Relaxed surfaces of NiP (Cmc21)

Miller indices refer to the conventional cell with roughly a = 24.0 Å, b = 6.0 Å, c = 4.9 Å. A slab's termination, or an adsorbate's site, needn't be the most stable one. Unless it was free, the lattice is the bulk crystal's, which may come from another functional.

A (100) slab (14 Ni and 14 P atoms), relaxed in RPBE:
28
Lattice="4.9658 0 0 0 6.0328 0 0 0 24.195" pbc="T T F"
P 3.35 1.256 6.956
P 0.867 4.777 6.956
Ni 0.066 2.706 7.387
Ni 2.549 3.327 7.387
Ni 4.882 0.362 8.437
Ni 2.399 5.67 8.437
P 1.668 1.762 8.624
P 4.151 4.271 8.624
P 4.019 1.135 10.431
P 1.536 4.898 10.431
Ni 2.354 2.662 10.639
Ni 4.837 3.371 10.639
Ni 2.517 0.304 12.097
P 0.801 1.858 12.097
P 3.284 4.175 12.097
Ni 0.034 5.729 12.097
Ni 2.354 2.662 13.556
Ni 4.837 3.371 13.556
P 4.019 1.135 13.764
P 1.536 4.898 13.764
P 1.668 1.762 15.571
P 4.151 4.271 15.571
Ni 4.882 0.362 15.758
Ni 2.399 5.67 15.758
Ni 0.066 2.706 16.808
Ni 2.549 3.327 16.808
P 3.35 1.256 17.239
P 0.867 4.777 17.239

A (100) slab with O added as an adsorbate (14 Ni, 1 O and 14 P atoms), relaxed in RPBE with the first 20 atoms held:
29
Lattice="4.9658 0 0 0 6.0328 0 0 0 24.195" pbc="T T F"
P 3.35 1.256 5.706
P 0.867 4.777 5.706
Ni 0.066 2.706 6.137
Ni 2.549 3.327 6.137
Ni 4.882 0.362 7.187
Ni 2.399 5.67 7.187
P 1.668 1.762 7.374
P 4.151 4.271 7.374
P 4.019 1.135 9.181
P 1.536 4.898 9.181
Ni 2.354 2.662 9.389
Ni 4.837 3.371 9.389
Ni 2.517 0.304 10.847
P 0.801 1.858 10.847
P 3.284 4.175 10.847
Ni 0.034 5.729 10.847
Ni 2.354 2.662 12.306
Ni 4.837 3.371 12.306
P 4.019 1.135 12.514
P 1.536 4.898 12.514
P 1.608 1.8 14.297
P 4.149 4.311 14.302
Ni 2.405 5.736 14.466
Ni 4.865 0.402 14.56
Ni 2.543 3.357 15.501
Ni 0.065 2.76 15.573
P 3.397 1.295 16.04
P 0.881 4.815 15.956
O 3.124 0.866 17.456

A (100) slab with S added as an adsorbate (14 Ni, 14 P and 1 S atoms), relaxed in RPBE with the first 20 atoms held:
29
Lattice="4.9658 0 0 0 6.0328 0 0 0 24.195" pbc="T T F"
P 3.35 1.256 5.706
P 0.867 4.777 5.706
Ni 0.066 2.706 6.137
Ni 2.549 3.327 6.137
Ni 4.882 0.362 7.187
Ni 2.399 5.67 7.187
P 1.668 1.762 7.374
P 4.151 4.271 7.374
P 4.019 1.135 9.181
P 1.536 4.898 9.181
Ni 2.354 2.662 9.389
Ni 4.837 3.371 9.389
Ni 2.517 0.304 10.847
P 0.801 1.858 10.847
P 3.284 4.175 10.847
Ni 0.034 5.729 10.847
Ni 2.354 2.662 12.306
Ni 4.837 3.371 12.306
P 4.019 1.135 12.514
P 1.536 4.898 12.514
P 1.599 1.798 14.283
P 4.142 4.3 14.305
Ni 4.866 0.391 14.542
Ni 2.398 5.73 14.494
Ni 2.534 3.338 15.509
Ni 0.057 2.746 15.569
P 3.389 1.28 16.037
P 0.876 4.804 15.964
S 3.113 0.923 17.95

A (100) slab with S added as an adsorbate (14 Ni, 14 P and 1 S atoms), relaxed in RPBE with the first 20 atoms held:
29
Lattice="4.9658 0 0 0 6.0328 0 0 0 24.195" pbc="T T F"
P 3.35 1.256 5.706
P 0.867 4.777 5.706
Ni 0.066 2.706 6.137
Ni 2.549 3.327 6.137
Ni 4.882 0.362 7.187
Ni 2.399 5.67 7.187
P 1.668 1.762 7.374
P 4.151 4.271 7.374
P 4.019 1.135 9.181
P 1.536 4.898 9.181
Ni 2.354 2.662 9.389
Ni 4.837 3.371 9.389
Ni 2.517 0.304 10.847
P 0.801 1.858 10.847
P 3.284 4.175 10.847
Ni 0.034 5.729 10.847
Ni 2.354 2.662 12.306
Ni 4.837 3.371 12.306
P 4.019 1.135 12.514
P 1.536 4.898 12.514
P 1.589 1.843 14.313
P 4.139 4.213 14.345
Ni 4.888 0.339 14.473
Ni 2.367 5.629 14.551
Ni 0.03 2.688 15.702
Ni 2.523 3.332 15.704
P 3.343 1.182 15.821
P 0.854 4.804 16.057
S 3.446 2.244 17.604
